Relaxed structures from a DFT study of an N dangling bond (backed by two Si) near the interface of Si4O5N2 on Si(001)

They can include metastable forms and reference structures, such as a clean host or a free molecule. Learned potentials proposed many of the starting structures, and made any amorphous part.

A periodic cell (H5N22O54Si154, net moment 1 μB), relaxed in HSE06:
235
Lattice="11.5491 0 0 0 11.5491 0 -0.5436 -0.5228 28.8671" pbc="T T T"
O 10.911 7.304 0.137
O 3.3 11.318 0.345
O 0.39 11.351 0.329
Si 10.299 11.419 0.529
Si 9.297 3.825 0.572
O 5.151 6.029 0.611
Si 4.941 11.248 0.635
Si 2.198 3.554 0.671
Si 4.574 7.537 0.675
Si 5.179 3.288 0.832
Si 9.477 7.448 0.992
Si 2.275 7.58 1.039
Si 1.844 11.349 1.139
Si 9.564 1.786 1.836
O 5.555 8.073 1.857
Si 5.469 5.236 2.049
Si 1.8 5.518 2.043
Si 9.557 9.573 1.974
Si 5.482 1.459 2.139
Si 9.391 5.514 2.219
Si 1.845 1.824 2.25
Si 5.533 9.663 2.3
Si 1.817 9.419 2.394
Si 7.581 1.716 3.272
Si 11.358 1.858 3.427
Si 7.4 5.598 3.416
Si 11.405 5.554 3.437
Si 7.619 9.647 3.398
Si 3.653 5.559 3.521
Si 11.339 9.45 3.528
Si 3.703 1.72 3.645
Si 3.689 9.564 3.751
Si 7.5 3.646 4.739
Si 7.502 7.603 4.707
Si 7.584 -0.07 4.825
Si 11.356 7.492 4.821
Si 11.364 11.445 4.792
Si 3.703 3.683 4.926
Si 11.38 3.701 4.871
Si 3.699 7.511 4.885
Si 3.644 11.444 5.064
Si 9.407 7.527 6.142
Si 9.478 -0.109 6.198
Si 1.749 3.681 6.244
Si 5.649 3.67 6.222
Si 9.415 3.697 6.169
Si 1.736 7.53 6.194
Si 5.645 7.552 6.189
Si 5.662 11.422 6.228
Si 1.667 11.432 6.261
Si 9.419 5.626 7.545
Si 1.71 9.472 7.539
Si 9.446 9.475 7.512
Si 1.725 1.778 7.617
Si 5.63 1.764 7.598
Si 9.456 1.79 7.575
Si 1.747 5.626 7.584
Si 5.651 5.624 7.557
Si 5.621 9.477 7.556
Si 3.682 1.751 8.922
Si 7.539 1.756 8.947
Si 3.7 5.632 8.919
Si 11.355 5.63 8.929
Si 3.651 9.494 8.871
Si 7.541 9.488 8.912
Si 11.358 9.484 8.905
Si 11.366 1.778 8.962
Si 7.535 5.629 8.953
Si -0.173 -0.163 10.313
Si 3.662 -0.17 10.284
Si 7.527 -0.163 10.322
Si -0.173 3.695 10.295
Si 3.687 3.676 10.26
Si 7.524 3.68 10.276
Si -0.173 7.586 10.272
Si 3.662 7.596 10.254
Si 7.534 7.582 10.282
Si 9.439 3.644 11.617
Si 1.773 3.659 11.634
Si 5.6 3.682 11.626
Si 9.465 7.608 11.629
Si 5.585 7.662 11.607
Si 1.765 -0.172 11.686
Si 5.567 -0.162 11.662
Si 9.459 -0.156 11.684
Si 1.748 7.561 11.653
Si 9.485 5.615 12.838
Si 5.539 5.694 12.838
Si 5.566 1.757 13.014
Si 1.757 5.589 12.958
Si 1.748 1.757 13.056
Si 9.445 1.761 13.053
Si 1.804 9.462 13.079
Si 5.617 9.522 13.111
Si 9.45 9.494 13.076
Si 7.516 5.775 14.03
Si -0.211 5.441 14.245
Si 3.698 5.672 14.299
Si -0.182 1.712 14.436
Si 7.482 1.724 14.378
Si 3.676 1.811 14.431
Si -0.151 9.42 14.4
Si 3.714 9.457 14.524
Si 7.557 9.626 14.515
Si 7.332 3.862 15.277
Si -0.123 7.362 15.529
Si 7.531 7.542 15.579
Si 3.614 3.809 15.733
Si -0.185 -0.231 15.804
Si 3.732 -0.101 15.811
Si -0.265 3.618 15.828
Si 3.739 7.466 15.862
Si 7.617 -0.012 16.056
Si 9.065 3.861 16.745
Si 5.624 4.445 16.785
Si 9.484 7.075 16.77
Si 5.785 6.795 16.94
Si 1.693 6.87 16.921
Si 1.746 0.187 17.016
H 1.728 1.686 17.008
Si 1.707 4.366 17.053
Si 5.571 -0.038 17.313
N 9.29 5.425 17.416
Si 9.679 -0.036 17.473
O 8.292 2.755 17.762
O 1.395 7.825 18.229
O 5.353 10.117 18.21
O 6.035 3.947 18.329
N 5.641 1.346 18.425
N 9.756 7.636 18.404
O 9.469 10.232 18.445
O 10.236 1.113 18.536
O 1.985 3.698 18.532
O 6.287 6.979 18.496
Si 6.894 2.596 18.595
Si 9.694 6.014 18.95
Si 1.843 -0.051 19.353
Si 9.383 8.941 19.412
O 11.12 5.459 19.472
N 3.555 -0.1 19.611
O 3.418 8.67 19.572
Si 4.423 9.946 19.555
Si 1.813 8.367 19.686
Si 4.533 1.325 19.79
N 1.043 1.486 19.939
Si 7.134 7.074 19.877
Si 10.869 1.316 20.036
Si 1.918 3.041 20.018
N 7.797 8.675 20.01
N 1.189 9.987 20.038
O 7.4 2.314 20.096
N 8.475 5.936 20.124
N 3.477 2.526 20.564
O 1.354 7.104 20.683
O 10.376 9.028 20.743
O 7.553 -0.298 20.824
Si 0.444 5.703 20.825
O 5.411 9.713 20.811
O 10.617 -0.014 20.907
O 10.146 2.481 20.907
O 1.313 4.295 20.942
H 6.136 6.853 20.927
Si 7.012 9.748 21.071
Si 7.039 1.192 21.23
Si -0.093 10.187 21.168
N 5.361 1.168 21.336
Si 9.007 5.654 21.726
N 10.737 5.897 22.029
H 2.894 0.533 22.085
Si 3.874 1.621 22.069
O 8.641 4.16 22.216
Si 9.249 2.67 22.266
O 7.979 1.669 22.452
O 8.08 6.685 22.566
O 7.31 9.264 22.601
O 0.555 10.362 22.657
Si 7.217 7.816 23.318
O 5.631 7.435 23.373
O 3.967 2.039 23.643
O 10.148 2.441 23.579
Si 10.928 6.237 23.706
O 10.755 7.827 24.005
Si 1.011 10.89 24.146
H 7.059 4.394 24.33
N 0.852 5.579 24.328
O 3.23 8.099 24.342
O 2.508 -0.051 24.366
O 9.65 5.568 24.458
O 0.036 0.535 24.604
Si 4.707 7.515 24.697
Si 3.584 1.048 24.911
Si 10.486 1.658 24.945
N 7.82 7.756 24.922
N 0.881 9.483 25.117
N 7.106 4.956 25.167
Si 8.372 6.097 25.313
Si 10.901 8.768 25.329
O 4.903 0.263 25.43
O 4.606 6.033 25.38
Si 2.201 8.508 25.546
O 9.786 9.916 25.484
O 9.218 0.921 25.631
N 5.371 8.622 25.836
O 11.032 2.765 25.978
Si 1.332 5.55 25.994
Si 7.051 8.837 26.043
N 7.267 10.559 26.045
O 3.042 1.963 26.129
Si 5.734 5.148 26.171
O 1.836 7.068 26.204
Si 8.894 11.023 26.278
O 2.458 4.47 26.414
Si 5.917 -0.08 26.664
O 10.902 7.861 26.659
O 2.952 9.372 26.669
N 5.094 3.683 26.805
N 8.861 6.154 26.936
Si 3.399 3.293 27.017
N -0.006 5.223 27.025
Si 4.448 9.1 27.189
O 6.464 1.302 27.309
Si -0.4 3.583 27.36
O 6.296 6.032 27.423
Si 10.45 6.493 27.408
O 7.454 8.379 27.553
Si 6.063 2.754 27.939
Si 7.627 6.796 27.945
N 5.089 10.538 27.894
O 9.212 11.02 27.87
O 0.7 2.814 28.241
O 4.367 7.898 28.247
O 9.858 3.551 28.292
O 7.412 3.429 28.515
H 1.215 7.286 28.547
N 3.181 2.991 28.732

A periodic cell (H5N22O54Si154, charge +1), relaxed in HSE06:
235
Lattice="11.5491 0 0 0 11.5491 0 -0.5436 -0.5228 28.8671" pbc="T T T"
O 10.915 7.296 0.133
O 3.301 11.332 0.396
O 0.385 11.354 0.369
Si 9.3 3.836 0.542
Si 10.289 11.425 0.515
Si 2.194 3.558 0.641
O 5.15 6.035 0.624
Si 4.948 11.266 0.617
Si 4.574 7.547 0.665
Si 5.172 3.288 0.796
Si 9.479 7.442 0.957
Si 2.27 7.582 1.018
Si 1.837 11.356 1.155
Si 9.561 1.799 1.836
O 5.54 8.081 1.871
Si 5.469 5.235 2.045
Si 1.799 5.524 2.049
Si 9.546 9.563 1.967
Si 5.49 1.478 2.149
Si 9.391 5.52 2.212
Si 1.838 1.847 2.27
Si 5.532 9.665 2.314
Si 1.812 9.401 2.408
Si 7.588 1.723 3.274
Si 11.35 1.865 3.427
Si 7.405 5.593 3.41
Si 11.401 5.551 3.428
Si 7.621 9.65 3.403
Si 3.65 5.547 3.516
Si 11.324 9.463 3.522
Si 3.706 1.723 3.641
Si 3.678 9.565 3.758
Si 7.501 3.652 4.745
Si 7.503 7.602 4.706
Si 7.587 -0.067 4.83
Si 11.36 7.494 4.818
Si 11.363 11.447 4.802
Si 3.702 3.684 4.938
Si 11.376 3.71 4.88
Si 3.704 7.502 4.889
Si 3.648 11.441 5.075
Si 9.407 7.533 6.136
Si 9.475 -0.102 6.205
Si 1.747 3.681 6.247
Si 5.652 3.669 6.225
Si 9.414 3.7 6.174
Si 1.737 7.534 6.19
Si 5.649 7.553 6.188
Si 5.667 11.426 6.233
Si 1.665 -0.111 6.265
Si 9.423 5.631 7.543
Si 1.721 9.472 7.543
Si 9.45 9.477 7.511
Si 1.728 1.782 7.625
Si 5.629 1.768 7.605
Si 9.458 1.796 7.582
Si 1.748 5.628 7.584
Si 5.646 5.625 7.557
Si 5.624 9.479 7.557
Si 3.684 1.752 8.929
Si 7.541 1.758 8.95
Si 3.701 5.637 8.919
Si 7.537 5.635 8.947
Si 11.355 5.637 8.926
Si 3.659 9.495 8.876
Si 7.544 9.489 8.911
Si 11.359 9.487 8.902
Si 11.365 1.779 8.965
Si -0.166 -0.162 10.31
Si 3.666 -0.168 10.29
Si 7.53 -0.16 10.32
Si -0.168 3.7 10.291
Si 3.684 3.681 10.26
Si 7.524 3.686 10.271
Si -0.167 7.588 10.268
Si 3.664 7.595 10.256
Si 7.535 7.582 10.277
Si 9.442 3.646 11.611
Si 1.773 3.664 11.637
Si 5.602 3.687 11.624
Si 9.467 7.613 11.624
Si 5.589 7.664 11.61
Si 1.766 -0.172 11.691
Si 5.574 -0.162 11.666
Si 9.463 -0.157 11.678
Si 1.75 7.566 11.655
Si 9.489 5.617 12.829
Si 5.535 5.695 12.837
Si 5.568 1.764 13.012
Si 9.451 1.761 13.044
Si 1.759 5.595 12.955
Si 1.75 1.758 13.053
Si 1.807 9.462 13.084
Si 5.62 9.522 13.111
Si 9.453 9.496 13.072
Si 7.521 5.778 14.03
Si -0.21 5.442 14.249
Si 3.697 5.678 14.305
Si -0.181 1.71 14.441
Si 7.49 1.724 14.379
Si 3.676 1.812 14.434
Si -0.153 9.419 14.406
Si 3.717 9.459 14.53
Si 7.561 9.628 14.517
Si 7.333 3.864 15.271
Si -0.121 7.36 15.532
Si 7.537 7.542 15.576
Si 3.613 3.811 15.73
Si -0.182 -0.232 15.805
Si 3.729 -0.099 15.813
Si -0.258 3.62 15.825
Si 3.745 7.469 15.87
Si 7.619 -0.01 16.056
Si 9.064 3.862 16.758
Si 5.628 4.448 16.785
Si 9.486 7.066 16.789
Si 1.692 6.877 16.935
Si 1.744 0.184 17.029
H 1.718 1.683 16.986
Si 5.796 6.8 16.952
Si 1.711 4.369 17.069
Si 5.567 -0.034 17.321
N 9.296 5.42 17.423
Si 9.685 -0.038 17.489
O 8.285 2.747 17.745
O 1.392 7.85 18.216
O 5.351 10.115 18.195
O 6.04 3.946 18.316
N 5.635 1.349 18.418
N 9.755 7.633 18.405
O 9.46 10.221 18.431
O 10.24 1.113 18.535
O 1.998 3.676 18.521
O 6.318 6.972 18.489
Si 6.892 2.59 18.599
Si 9.703 6.011 18.974
Si 1.843 -0.052 19.374
Si 9.38 8.937 19.422
O 11.141 5.467 19.46
O 3.421 8.669 19.549
N 3.559 -0.101 19.596
Si 4.425 9.943 19.55
Si 1.816 8.366 19.692
Si 4.531 1.325 19.797
N 1.044 1.483 19.937
Si 7.145 7.062 19.898
Si 10.87 1.315 20.049
Si 1.918 3.043 20.028
N 7.796 8.672 20.014
N 1.194 9.987 20.043
O 7.402 2.307 20.089
N 8.485 5.931 20.137
N 3.478 2.522 20.564
O 1.365 7.103 20.665
O 10.382 9.026 20.734
O 7.553 -0.298 20.817
Si 0.438 5.707 20.849
O 5.413 9.715 20.801
O 10.616 -0.024 20.898
O 10.141 2.479 20.904
O 1.315 4.295 20.927
H 6.114 6.843 20.912
Si 7.013 9.747 21.078
Si 7.043 1.19 21.236
Si -0.091 10.18 21.181
N 5.363 1.168 21.334
Si 9.028 5.665 21.762
N 10.739 5.915 22.024
H 2.899 0.526 22.081
Si 3.876 1.619 22.077
O 8.64 4.16 22.215
Si 9.254 2.678 22.276
O 7.981 1.673 22.451
O 8.04 6.689 22.544
O 7.302 9.271 22.606
O 0.556 10.358 22.66
Si 7.202 7.817 23.321
O 5.61 7.458 23.37
O 3.967 2.027 23.649
O 10.156 2.415 23.574
Si 11.015 6.195 23.744
O 10.66 7.809 24
Si 1.007 10.857 24.165
H 7.063 4.378 24.34
N 0.87 5.598 24.309
O 2.502 -0.066 24.371
O 9.628 5.56 24.412
O 3.211 8.098 24.372
O 0.033 0.507 24.622
Si 4.685 7.52 24.695
Si 3.573 1.034 24.911
Si 10.493 1.644 24.944
N 7.796 7.745 24.926
N 0.867 9.447 25.119
N 7.111 4.945 25.174
Si 8.389 6.086 25.287
Si 10.878 8.732 25.301
O 4.901 0.258 25.43
O 4.615 6.037 25.38
O 9.777 9.902 25.491
O 9.21 0.915 25.625
Si 2.173 8.46 25.586
N 5.359 8.627 25.843
Si 1.328 5.576 25.878
O 11.027 2.732 25.997
Si 7.042 8.83 26.041
O 3.046 1.947 26.14
N 7.264 10.554 26.054
Si 5.738 5.155 26.16
O 1.888 7.06 26.341
Si 8.896 11.015 26.26
O 2.451 4.481 26.416
Si 5.921 -0.079 26.651
O 10.896 7.872 26.672
O 2.931 9.394 26.677
N 5.09 3.687 26.798
N 8.867 6.15 26.924
Si 3.384 3.314 26.974
N 0.016 5.23 27.027
Si 4.425 9.115 27.173
O 6.47 1.299 27.31
Si -0.392 3.609 27.33
O 6.29 6.023 27.436
Si 10.469 6.483 27.385
O 7.446 8.378 27.559
Si 6.06 2.757 27.905
Si 7.631 6.791 27.911
N 5.078 10.554 27.895
O 9.212 11.029 27.87
O 0.667 2.807 28.26
O 9.859 3.562 28.283
O 4.374 7.944 28.277
O 7.394 3.427 28.532
H 1.191 7.31 28.543
N 3.174 2.992 28.723

A periodic cell (H11N44O108Si308, net moment 1 μB), relaxed in HSE06:
471
Lattice="11.5491 11.5491 0 -11.5491 11.5491 0 -0.5436 -0.5228 28.8671" pbc="T T T"
O -0.637 7.303 0.138
O -0.636 18.832 0.161
O 3.3 11.318 0.349
O -11.159 11.354 0.335
O 0.389 11.351 0.331
O -8.249 11.318 0.352
Si -1.252 11.421 0.53
Si 10.298 11.417 0.528
Si -2.252 3.824 0.576
O 5.149 6.029 0.616
Si -6.608 11.247 0.638
Si 4.942 11.249 0.637
Si -2.249 15.38 0.575
O 5.151 17.579 0.616
Si 2.198 3.555 0.673
Si -6.975 7.538 0.681
Si 4.574 7.538 0.678
Si 2.193 15.114 0.666
Si -6.369 14.838 0.835
Si 5.178 14.84 0.833
Si -2.071 7.449 0.994
Si 2.275 7.582 1.043
Si -2.075 18.995 1.001
Si 2.275 19.133 1.044
Si -9.706 11.35 1.145
Si 1.843 11.351 1.141
Si -1.984 13.338 1.835
Si 9.562 13.334 1.837
O -5.993 8.073 1.863
O 5.557 8.075 1.858
Si 1.797 5.519 2.045
Si -1.994 9.573 1.976
Si 9.556 9.573 1.976
Si 1.797 17.071 2.046
Si -6.065 13.008 2.142
Si 5.482 13.01 2.14
Si -6.082 16.785 2.055
Si 5.468 16.785 2.054
Si -2.16 5.516 2.221
Si 1.842 13.379 2.245
Si -2.168 17.063 2.228
Si -6.015 9.663 2.305
Si 5.534 9.665 2.302
Si -9.704 13.375 2.254
Si 1.816 9.421 2.397
Si 1.816 20.97 2.399
Si -3.967 13.269 3.273
Si 7.58 13.268 3.274
Si -0.192 1.859 3.427
Si -4.149 5.6 3.419
Si -0.146 5.556 3.439
Si -3.931 9.648 3.401
Si 7.618 9.649 3.4
Si -0.19 13.409 3.426
Si -4.154 17.148 3.425
Si -0.148 17.105 3.438
Si 3.649 5.559 3.523
Si -0.211 9.451 3.529
Si 3.65 17.108 3.523
Si -0.211 21.001 3.53
Si -7.845 13.271 3.646
Si 3.7 13.272 3.642
Si -7.86 9.565 3.755
Si 3.689 9.565 3.752
Si -4.048 7.604 4.711
Si 7.5 7.606 4.712
Si -4.051 15.196 4.744
Si 7.5 15.197 4.742
Si -0.193 7.494 4.823
Si -0.185 11.447 4.792
Si 11.364 11.447 4.793
Si -3.966 11.481 4.826
Si 7.582 11.481 4.826
Si -0.194 19.043 4.823
Si -0.171 3.702 4.872
Si 3.698 7.513 4.886
Si -7.847 15.233 4.928
Si 3.701 15.233 4.927
Si -0.171 15.252 4.871
Si 3.698 19.061 4.886
Si -7.905 11.446 5.065
Si 3.642 11.447 5.061
Si -2.142 7.529 6.143
Si -2.143 19.078 6.143
Si -2.135 3.698 6.171
Si 1.748 3.682 6.245
Si 1.736 7.532 6.195
Si -5.906 7.553 6.19
Si 5.642 7.554 6.191
Si -5.888 11.424 6.229
Si -2.072 11.442 6.198
Si 5.659 11.424 6.228
Si 9.477 11.442 6.198
Si -5.902 15.22 6.224
Si -2.135 15.247 6.17
Si 1.747 15.231 6.245
Si 5.647 15.221 6.222
Si 1.735 19.081 6.194
Si -9.882 11.434 6.261
Si 1.668 11.434 6.26
Si -2.129 5.627 7.546
Si -2.104 9.477 7.513
Si 1.71 9.474 7.54
Si 9.445 9.477 7.513
Si -2.129 17.176 7.546
Si 1.71 21.023 7.539
Si 1.724 1.78 7.619
Si -5.9 5.625 7.558
Si 1.747 5.627 7.584
Si -5.929 9.48 7.556
Si 5.619 9.48 7.556
Si -5.922 13.315 7.599
Si -2.095 13.34 7.576
Si 1.724 13.329 7.618
Si 5.627 13.315 7.597
Si 9.454 13.34 7.577
Si -5.9 17.175 7.558
Si 1.746 17.176 7.585
Si -0.194 5.632 8.928
Si 3.7 5.633 8.919
Si -7.898 9.496 8.871
Si -4.008 9.489 8.912
Si -0.191 9.486 8.904
Si 3.65 9.496 8.872
Si 7.54 9.489 8.911
Si -7.869 13.302 8.923
Si -4.012 13.307 8.947
Si 3.681 13.302 8.922
Si 7.537 13.307 8.947
Si -0.194 17.181 8.928
Si 3.699 17.182 8.919
Si -0.191 21.035 8.904
Si -0.185 1.78 8.961
Si -4.014 5.63 8.951
Si -0.185 13.329 8.961
Si -4.014 17.179 8.952
Si -0.174 -0.161 10.312
Si -4.025 3.682 10.275
Si -0.172 3.697 10.294
Si -7.888 7.598 10.253
Si -4.016 7.583 10.28
Si -0.173 7.589 10.271
Si 3.661 7.598 10.254
Si 7.533 7.583 10.28
Si -7.888 11.381 10.284
Si -4.023 11.388 10.321
Si -0.174 11.388 10.312
Si 3.661 11.381 10.284
Si 7.526 11.388 10.322
Si -7.863 15.226 10.261
Si -4.025 15.231 10.275
Si -0.173 15.246 10.294
Si 3.686 15.226 10.26
Si -0.173 19.138 10.271
Si -2.109 3.646 11.614
Si 1.773 3.661 11.633
Si -2.085 7.61 11.626
Si -5.965 7.663 11.605
Si 5.584 7.664 11.606
Si -5.949 15.234 11.625
Si -2.11 15.195 11.614
Si 1.773 15.21 11.632
Si 5.6 15.234 11.624
Si -2.085 19.159 11.626
Si 1.747 7.562 11.651
Si -9.785 11.379 11.684
Si -5.982 11.389 11.661
Si -2.091 11.395 11.682
Si 1.764 11.379 11.684
Si 5.567 11.39 11.662
Si 9.457 11.395 11.682
Si 1.747 19.111 11.65
Si -2.063 5.617 12.834
Si -6.009 5.696 12.837
Si 5.54 5.697 12.837
Si -2.064 17.166 12.834
Si 1.758 5.591 12.957
Si -5.983 13.309 13.012
Si 5.567 13.31 13.013
Si 1.758 17.14 12.956
Si -2.103 1.763 13.051
Si 1.748 1.757 13.054
Si -9.747 9.463 13.076
Si -5.932 9.525 13.108
Si -2.1 9.495 13.074
Si 1.803 9.463 13.076
Si 5.617 9.525 13.11
Si 9.449 9.496 13.073
Si -2.103 13.313 13.051
Si 1.748 13.307 13.054
Si -4.031 5.777 14.025
Si -4.031 17.326 14.026
Si -0.21 5.443 14.242
Si -0.21 16.991 14.241
Si 3.699 5.676 14.296
Si 3.698 17.223 14.296
Si -0.182 1.712 14.434
Si -0.151 9.421 14.395
Si -4.066 13.277 14.374
Si -0.182 13.261 14.434
Si 7.483 13.278 14.375
Si -7.874 13.363 14.428
Si 3.675 13.364 14.429
Si -0.152 20.97 14.395
Si -7.836 9.46 14.52
Si 3.713 9.459 14.522
Si -3.993 9.627 14.511
Si 7.556 9.627 14.512
Si -4.219 3.866 15.273
Si -4.22 15.415 15.273
Si -0.121 7.364 15.526
Si -0.123 18.912 15.524
Si -4.016 7.543 15.575
Si 7.533 7.543 15.575
Si 3.608 3.812 15.73
Si 3.607 15.361 15.734
Si -0.267 3.619 15.823
Si -11.736 11.317 15.801
Si -0.186 11.318 15.801
Si -7.817 11.451 15.808
Si 3.731 11.451 15.808
Si -0.267 15.168 15.824
Si -7.808 7.469 15.859
Si 3.742 7.469 15.862
Si -3.932 11.54 16.052
Si 7.617 11.54 16.053
Si -2.485 3.864 16.741
Si -2.486 15.412 16.739
Si -2.064 7.078 16.766
Si -5.93 15.995 16.781
Si 5.62 15.996 16.781
Si -2.064 18.626 16.766
Si -5.764 6.797 16.934
Si 5.787 6.796 16.937
Si 1.694 6.873 16.917
Si 1.694 18.424 16.914
Si 1.702 4.37 17.05
Si -9.804 11.739 17.011
Si 1.745 11.741 17.013
H -9.826 13.238 17
H 1.725 13.241 17.005
Si 1.701 15.921 17.052
Si -5.978 11.514 17.308
Si 5.571 11.514 17.308
N -2.258 5.428 17.412
N -2.259 16.976 17.411
Si -1.873 11.514 17.467
Si 9.677 11.512 17.469
O -3.257 2.757 17.757
O -3.258 14.305 17.756
O 1.393 7.828 18.226
O -6.194 10.12 18.205
O 5.353 10.12 18.206
O 1.393 19.382 18.22
O -5.514 15.498 18.325
O 6.035 15.499 18.325
N -1.794 7.639 18.401
O -2.083 10.235 18.442
O 9.467 10.231 18.442
N -5.909 12.897 18.42
N 5.64 12.898 18.421
N -1.792 19.185 18.401
O -1.313 1.111 18.532
O 1.985 3.7 18.528
O -5.26 6.98 18.49
O 6.298 6.977 18.491
O -1.31 12.664 18.529
O 1.978 15.263 18.539
Si -4.655 14.146 18.591
Si 6.894 14.148 18.591
Si -1.856 6.017 18.946
Si -1.855 17.563 18.945
Si -9.707 11.502 19.348
Si 1.842 11.501 19.35
Si -2.167 8.944 19.409
Si -2.166 20.49 19.41
O -0.43 5.462 19.47
Si -7.125 9.949 19.548
O -0.426 17.006 19.463
O -8.13 8.673 19.562
O 3.417 8.674 19.567
Si 4.424 9.948 19.551
N -7.993 11.452 19.605
N 3.556 11.453 19.608
Si 1.812 8.37 19.682
Si 1.814 19.923 19.676
Si -7.016 12.877 19.786
Si 4.534 12.876 19.786
N 1.043 1.489 19.935
Si -4.415 7.075 19.873
N 1.043 13.041 19.938
Si -4.41 18.62 19.877
Si -0.68 1.316 20.033
Si 1.918 3.044 20.015
N -3.752 8.676 20.008
N 7.799 8.674 20.01
N -10.359 9.991 20.035
N 1.189 9.991 20.038
Si -0.682 12.868 20.03
Si 1.918 14.594 20.019
N -3.074 5.937 20.121
O -4.148 13.862 20.091
O 7.4 13.863 20.091
N -3.065 17.485 20.125
N -8.073 14.076 20.561
N 3.476 14.076 20.566
O 1.353 7.108 20.68
O -1.174 9.033 20.74
O 1.356 18.657 20.671
O -1.17 20.577 20.74
Si 0.443 5.706 20.823
O -6.14 9.714 20.806
O 5.411 9.715 20.806
O -3.997 11.251 20.823
O 7.553 11.25 20.822
Si 0.441 17.262 20.814
O -1.403 2.481 20.904
O 1.313 4.298 20.939
H 6.137 6.847 20.922
H -5.415 6.854 20.921
O -0.933 11.539 20.901
O 10.618 11.536 20.905
O -1.402 14.034 20.902
O 1.319 15.852 20.959
Si -4.539 9.747 21.069
Si 7.012 9.746 21.07
Si -0.095 10.191 21.167
Si -4.51 12.741 21.227
Si 7.041 12.741 21.226
Si -0.092 21.737 21.168
N -6.189 12.719 21.331
N 5.362 12.719 21.332
Si -2.543 5.655 21.724
Si -2.536 17.204 21.731
N -0.813 5.898 22.027
N -0.801 17.436 22.03
H -8.655 12.081 22.081
H 2.9 12.072 22.082
Si -7.675 13.171 22.067
Si 3.876 13.164 22.067
O -2.908 4.161 22.213
O -2.908 15.709 22.214
Si -2.298 2.671 22.265
Si -2.299 14.22 22.263
O -3.569 13.219 22.448
O 7.98 13.22 22.448
O -3.472 6.685 22.564
O -4.244 9.263 22.599
O 7.305 9.264 22.6
O -3.464 18.241 22.56
O -10.997 10.357 22.658
O 0.55 10.37 22.657
Si -4.335 7.815 23.318
Si 7.217 7.815 23.319
O -5.921 7.434 23.375
O 5.631 7.432 23.374
O -1.402 2.441 23.579
O -7.583 13.585 23.641
O 3.954 13.591 23.639
O -1.395 13.986 23.573
Si -0.622 6.237 23.705
H 1.252 16.295 23.729
Si -0.599 17.721 23.722
O -0.794 7.826 24.006
Si -10.54 10.885 24.15
Si 1.008 10.892 24.149
O -0.759 19.301 24.086
H -4.487 4.39 24.332
N 0.851 5.577 24.327
O 3.231 8.098 24.342
H -4.482 15.932 24.349
N 0.845 17.012 24.313
O -8.324 8.086 24.35
O -9.044 11.497 24.364
O 2.507 11.498 24.365
O -1.9 5.568 24.456
O -1.916 17.095 24.451
O 0.036 0.536 24.602
O 0.038 12.091 24.613
Si -6.844 7.513 24.701
Si 4.707 7.514 24.699
Si -1.063 1.656 24.944
N -3.73 7.755 24.922
Si -7.967 12.594 24.91
Si 3.584 12.594 24.912
Si -1.068 13.209 24.947
N -3.73 19.303 24.922
N 0.881 9.484 25.116
N 0.88 21.033 25.123
N -4.442 4.955 25.168
N -4.443 16.506 25.178
Si -3.177 6.097 25.313
Si -0.648 8.767 25.33
Si -3.173 17.645 25.316
O -6.942 6.028 25.38
O 4.607 6.035 25.388
O -6.649 11.809 25.43
O 4.906 11.814 25.427
Si -0.641 20.306 25.358
Si 2.201 8.507 25.544
O -1.764 9.915 25.484
O 9.785 9.907 25.472
Si -9.357 8.495 25.551
O -2.339 12.467 25.622
O 9.219 12.464 25.628
N -6.179 8.618 25.84
N 5.37 8.623 25.836
O -0.522 2.763 25.981
Si 1.332 5.548 25.994
Si -4.499 8.835 26.044
Si 7.051 8.836 26.043
N -4.285 10.557 26.046
N 7.268 10.558 26.044
O -0.537 14.316 25.985
Si 1.339 17.093 25.965
O -8.506 13.512 26.128
O 3.042 13.511 26.128
Si -5.813 5.146 26.173
O 1.833 7.067 26.201
Si -5.814 16.7 26.179
O 1.804 18.618 26.218
Si -2.658 11.022 26.277
Si 8.898 11.014 26.272
O 2.458 4.469 26.415
O 2.47 16.017 26.391
O -0.647 7.861 26.66
O -8.599 9.363 26.67
O 2.951 9.371 26.669
Si -5.636 11.467 26.665
Si 5.919 11.468 26.663
O -0.651 19.458 26.728
N -6.455 15.233 26.81
N 5.096 15.229 26.805
N -2.688 6.154 26.936
N -2.678 17.719 26.938
N -0.006 5.222 27.026
Si -8.149 14.842 27.018
Si 3.401 14.843 27.016
N -0.005 16.795 27.006
Si -7.105 9.097 27.191
Si 4.447 9.1 27.19
O -5.09 12.849 27.311
O 6.464 12.85 27.311
Si -0.4 3.582 27.361
O -5.252 6.03 27.424
Si -1.098 6.492 27.409
Si -0.404 15.157 27.352
O -5.248 17.581 27.431
Si -1.089 18.058 27.425
O -4.094 8.377 27.554
O 7.45 8.382 27.556
Si -3.921 6.795 27.946
N -6.463 10.536 27.895
N 5.088 10.54 27.893
O -2.337 11.023 27.869
O 9.218 11.014 27.865
Si -5.485 14.303 27.942
Si 6.064 14.302 27.941
Si -3.917 18.35 27.946
O 0.701 2.814 28.241
O 4.365 7.898 28.248
O 0.705 14.39 28.227
O -1.689 3.553 28.298
O -7.179 7.896 28.252
O -1.681 15.13 28.307
O -4.137 3.428 28.517
O -4.131 14.972 28.51
H 1.215 7.29 28.551
H 1.215 18.84 28.553
N -8.368 14.539 28.734
N 3.18 14.545 28.731
